Relaxed structures: In0.5625Al0.0625Ga0.375As/In0.5625Al0.4375P on In0.3125Ga0.6875As(001)

Each layer is strained to the substrate's lattice, and an alloy is one quasirandom cell.

Bulk In0.5625Al0.0625Ga0.375As, strained in its (001) plane (1 Al, 16 As, 6 Ga and 9 In atoms), relaxed in r2SCAN+rVV10:
32
Lattice="8.184 0 0 0 8.184 0 0 0 12.01" pbc="T T T"
In 4.129 0.039 0.699
In 8.142 0.046 0.702
Al 4.131 4.057 0.688
In 8.148 4.06 0.701
As 2.148 4.092 2.103
As 6.038 3.987 2.227
As 2.042 8.179 2.252
As 6.136 0.108 2.374
In 2.059 2.101 3.774
Ga 6.122 2.104 3.783
In 2.06 6.078 3.781
In 6.123 6.086 3.786
As 4.194 2.142 5.278
As 8.079 2.152 5.256
As 0.001 6.033 5.375
As 4.09 6.038 5.398
In 4.127 0.035 6.806
In 8.144 0.036 6.808
Ga 4.126 4.052 6.806
Ga 8.149 4.054 6.802
As 2.047 3.985 8.15
As 2.055 0.102 8.343
As 6.136 4.086 8.259
As 6.123 8.178 8.451
Ga 2.065 2.099 9.718
Ga 6.123 2.09 9.729
In 2.071 6.083 9.733
Ga 6.122 6.085 9.739
As 0.004 2.066 11.059
As 4.094 2.155 11.145
As 8.081 6.133 11.172
As 4.205 6.034 11.26

Bulk In0.5625Al0.4375P, strained in its (001) plane (7 Al, 9 In and 16 P atoms), relaxed in r2SCAN+rVV10:
32
Lattice="8.184 0 0 0 8.184 0 0 0 11.1791" pbc="T T T"
Al 4.127 4.124 0.746
In 8.149 4.125 0.755
In 4.128 8.147 0.756
In 8.146 8.143 0.761
P 2.147 4.208 2.073
P 6.036 4.093 2.188
P 2.046 8.076 2.217
P 6.135 0 2.331
In 2.062 2.099 3.521
Al 6.121 2.095 3.529
Al 2.063 6.089 3.51
Al 6.121 6.09 3.52
P 4.092 6.035 4.802
P 8.183 6.022 4.774
P 4.204 2.145 4.917
P 8.073 2.154 4.888
Al 4.123 4.126 6.231
Al 8.152 4.124 6.224
In 4.126 8.148 6.234
In 8.145 8.146 6.23
P 2.046 4.095 7.454
P 6.137 4.209 7.57
P 2.052 0.004 7.657
P 6.125 8.08 7.773
In 2.068 2.107 9.055
In 6.119 2.105 9.057
In 2.067 6.083 9.054
Al 6.123 6.09 9.055
P 8.076 6.124 10.392
P 0.003 2.05 10.51
P 4.207 6.023 10.481
P 4.094 2.154 10.597

A superlattice of the two layers (13 Al, 24 As, 7 Ga, 28 In and 24 P atoms), relaxed in r2SCAN:
96
Lattice="8.184 0 0 0 8.184 0 0 0 34.7881" pbc="T T T"
Al 4.131 4.094 0.704
In 8.146 4.101 0.704
In 8.139 8.181 0.707
In 4.129 8.18 0.777
As 2.144 4.089 2.112
As 6.041 4.032 2.24
As 2.021 8.175 2.282
As 6.156 0.076 2.407
In 2.053 2.103 3.785
Ga 6.129 2.113 3.766
In 2.056 6.069 3.795
In 6.13 6.086 3.84
As 4.201 2.145 5.272
As 8.074 2.155 5.26
As 0.013 6.033 5.404
As 4.08 6.039 5.419
In 4.127 0.043 6.812
In 8.147 0.043 6.818
Ga 4.127 4.047 6.813
Ga 8.15 4.05 6.81
As 2.046 3.982 8.151
As 6.14 4.085 8.259
As 2.056 0.104 8.352
As 6.125 8.18 8.457
Ga 2.06 2.102 9.718
Ga 6.13 2.094 9.729
In 2.066 6.078 9.735
Ga 6.129 6.081 9.74
As 0.004 2.075 11.064
As 4.094 2.171 11.124
As 8.08 6.124 11.185
As 4.207 6.02 11.25
In 4.126 0.046 12.649
In 8.139 0.051 12.708
Al 4.131 4.05 12.699
In 8.148 4.054 12.736
As 2.16 4.084 14.127
As 2.067 0 14.215
As 6.102 0.13 14.337
As 6.026 3.962 14.252
In 6.092 6.115 15.727
In 2.091 2.07 15.775
Ga 6.087 2.073 15.817
In 2.102 6.106 15.763
As 8.095 2.048 17.21
As 8.173 6.139 17.253
As 4.174 2.135 17.36
As 4.117 6.045 17.403
In 8.145 0.004 18.841
Al 4.125 4.09 18.846
In 8.148 4.088 18.811
In 4.124 0.001 18.879
P 2.136 4.166 20.155
P 6.045 4.085 20.267
P 2.032 8.106 20.317
P 6.145 0.007 20.427
In 2.057 2.097 21.647
Al 6.125 2.095 21.622
Al 2.056 6.083 21.565
Al 6.125 6.088 21.595
P 0.001 6.018 22.844
P 4.087 6.032 22.864
P 4.212 2.144 23.01
P 8.065 2.153 22.988
Al 4.123 4.13 24.304
Al 8.151 4.128 24.299
In 4.126 8.138 24.31
In 8.143 8.137 24.308
P 2.044 4.098 25.52
P 6.139 4.215 25.637
P 2.051 0.004 25.732
P 6.125 8.079 25.851
In 2.062 2.114 27.122
In 6.124 2.113 27.125
In 2.061 6.08 27.121
Al 6.127 6.086 27.122
P 4.206 6.008 28.528
P 8.075 6.117 28.462
P 0.004 2.057 28.589
P 4.091 2.168 28.654
In 4.125 8.141 29.946
Al 4.126 4.131 29.994
In 8.148 4.131 30.022
In 8.144 8.137 30.004
P 2.155 4.225 31.333
P 6.025 4.101 31.447
P 2.07 8.057 31.422
P 6.104 8.179 31.534
In 2.091 2.074 32.711
Al 6.097 2.071 32.744
Al 2.089 6.113 32.773
Al 6.101 6.116 32.758
P 8.087 2.056 34.012
P 8.173 6.131 33.966
P 4.113 6.055 34.113
P 4.194 2.129 34.159
